Relaxed structures from a DFT study of these cases:
- a single Ir adatom on Cu(111)
- a 2-atom Ir cluster on Cu(111)
- a 3-atom Ir cluster on Cu(111)
- a 4-atom Ir cluster on Cu(111)
- a 5-atom Ir cluster on Cu(111)
- a 6-atom Ir cluster on Cu(111)

They can include metastable forms and reference structures, such as a clean host or a free molecule. Learned potentials proposed many of the starting structures, and made any amorphous part.

A slab (Cu64Ir6, net moment 1.6 μB), relaxed in RPBE with the first 32 atoms held:
70
Lattice="10.3891 0 0 5.1946 8.9972 0 0 0 25.4805" pbc="T T F"
Cu 1.299 0.75 2.063
Cu 3.896 0.75 2.063
Cu 6.493 0.75 2.063
Cu 9.091 0.75 2.063
Cu 2.598 2.999 2.063
Cu 5.194 2.999 2.063
Cu 7.792 2.999 2.063
Cu 10.389 2.999 2.063
Cu 3.896 5.249 2.063
Cu 6.493 5.249 2.063
Cu 9.091 5.249 2.063
Cu 11.688 5.249 2.063
Cu 5.194 7.498 2.063
Cu 7.792 7.498 2.063
Cu 10.389 7.498 2.063
Cu 12.987 7.498 2.063
Cu 2.598 1.5 4.184
Cu 5.194 1.5 4.184
Cu 7.792 1.5 4.184
Cu 10.389 1.5 4.184
Cu 3.896 3.749 4.184
Cu 6.493 3.749 4.184
Cu 9.091 3.749 4.184
Cu 11.688 3.749 4.184
Cu 5.194 5.998 4.184
Cu 7.792 5.998 4.184
Cu 10.389 5.998 4.184
Cu 12.987 5.998 4.184
Cu 6.493 8.248 4.184
Cu 9.091 8.248 4.184
Cu 11.688 8.248 4.184
Cu 14.286 8.248 4.184
Cu 6.478 2.254 6.222
Cu 7.799 4.531 6.228
Cu 10.357 8.98 6.244
Cu 3.884 2.237 6.283
Cu 9.11 2.236 6.262
Cu 11.679 2.254 6.294
Cu 2.608 4.506 6.317
Cu 5.191 4.504 6.275
Cu 10.395 4.492 6.301
Cu 3.9 6.745 6.32
Cu 9.111 6.738 6.338
Cu 6.497 6.763 6.271
Cu 11.706 6.771 6.336
Cu 5.204 8.977 6.305
Cu 7.787 8.995 6.297
Cu 13.022 8.984 6.26
Cu 6.478 0.678 8.179
Cu 7.786 3.052 8.191
Cu 5.133 2.992 8.334
Cu 6.566 5.277 8.315
Cu 1.312 0.752 8.39
Cu 9.171 0.752 8.422
Cu 2.582 2.986 8.393
Cu 11.689 5.259 8.395
Cu 7.811 7.503 8.411
Cu 3.852 0.739 8.468
Cu 10.419 3.01 8.492
Cu 3.854 5.237 8.453
Cu 9.137 5.23 8.462
Cu 5.232 7.484 8.491
Cu 10.402 7.509 8.491
Cu 13.039 7.495 8.556
Ir 7.616 0.285 10.425
Ir 5.425 1.411 10.383
Ir 8.754 2.497 10.418
Ir 5.329 5.735 10.414
Ir 6.494 3.672 10.477
Ir 7.067 2.011 12.273

A slab (Cu64Ir6, net moment 0.6 μB), relaxed in PBEsol with the first 32 atoms held:
70
Lattice="10.08 0 0 5.04 8.7295 0 0 0 24.7222" pbc="T T F"
Cu 1.26 0.728 2.002
Cu 3.78 0.728 2.002
Cu 6.3 0.728 2.002
Cu 8.82 0.728 2.002
Cu 2.52 2.91 2.002
Cu 5.04 2.91 2.002
Cu 7.56 2.91 2.002
Cu 10.08 2.91 2.002
Cu 3.78 5.093 2.002
Cu 6.3 5.093 2.002
Cu 8.82 5.093 2.002
Cu 11.34 5.093 2.002
Cu 5.04 7.275 2.002
Cu 7.56 7.275 2.002
Cu 10.08 7.275 2.002
Cu 12.6 7.275 2.002
Cu 2.52 1.455 4.06
Cu 5.04 1.455 4.06
Cu 7.56 1.455 4.06
Cu 10.08 1.455 4.06
Cu 3.78 3.637 4.06
Cu 6.3 3.637 4.06
Cu 8.82 3.637 4.06
Cu 11.34 3.637 4.06
Cu 5.04 5.819 4.06
Cu 7.56 5.819 4.06
Cu 10.08 5.819 4.06
Cu 12.6 5.819 4.06
Cu 6.3 8.002 4.06
Cu 8.82 8.002 4.06
Cu 11.34 8.002 4.06
Cu 13.861 8.002 4.06
Cu 6.283 2.184 6.038
Cu 7.57 4.396 6.046
Cu 3.765 2.169 6.1
Cu 8.842 2.173 6.074
Cu 11.337 2.186 6.113
Cu 2.525 4.368 6.137
Cu 5.034 4.37 6.089
Cu 10.084 4.366 6.123
Cu 3.783 6.543 6.131
Cu 6.304 6.565 6.087
Cu 5.054 8.717 6.112
Cu 7.554 8.723 6.119
Cu 10.048 8.71 6.068
Cu 12.636 8.713 6.077
Cu 8.835 6.537 6.171
Cu 11.354 6.568 6.155
Cu 6.297 0.659 7.943
Cu 7.551 2.95 7.948
Cu 4.99 2.903 8.085
Cu 6.365 5.122 8.061
Cu 1.277 0.738 8.159
Cu 3.739 0.709 8.211
Cu 8.901 0.741 8.157
Cu 2.519 2.897 8.168
Cu 10.129 2.927 8.22
Cu 3.743 5.077 8.199
Cu 8.856 5.063 8.247
Cu 11.341 5.105 8.165
Cu 5.071 7.29 8.213
Cu 7.571 7.273 8.197
Cu 10.093 7.287 8.257
Cu 12.655 7.261 8.297
Ir 7.423 0.269 10.13
Ir 5.258 1.371 10.095
Ir 8.537 2.454 10.118
Ir 5.164 5.655 10.108
Ir 6.31 3.607 10.179
Ir 6.88 1.965 11.947
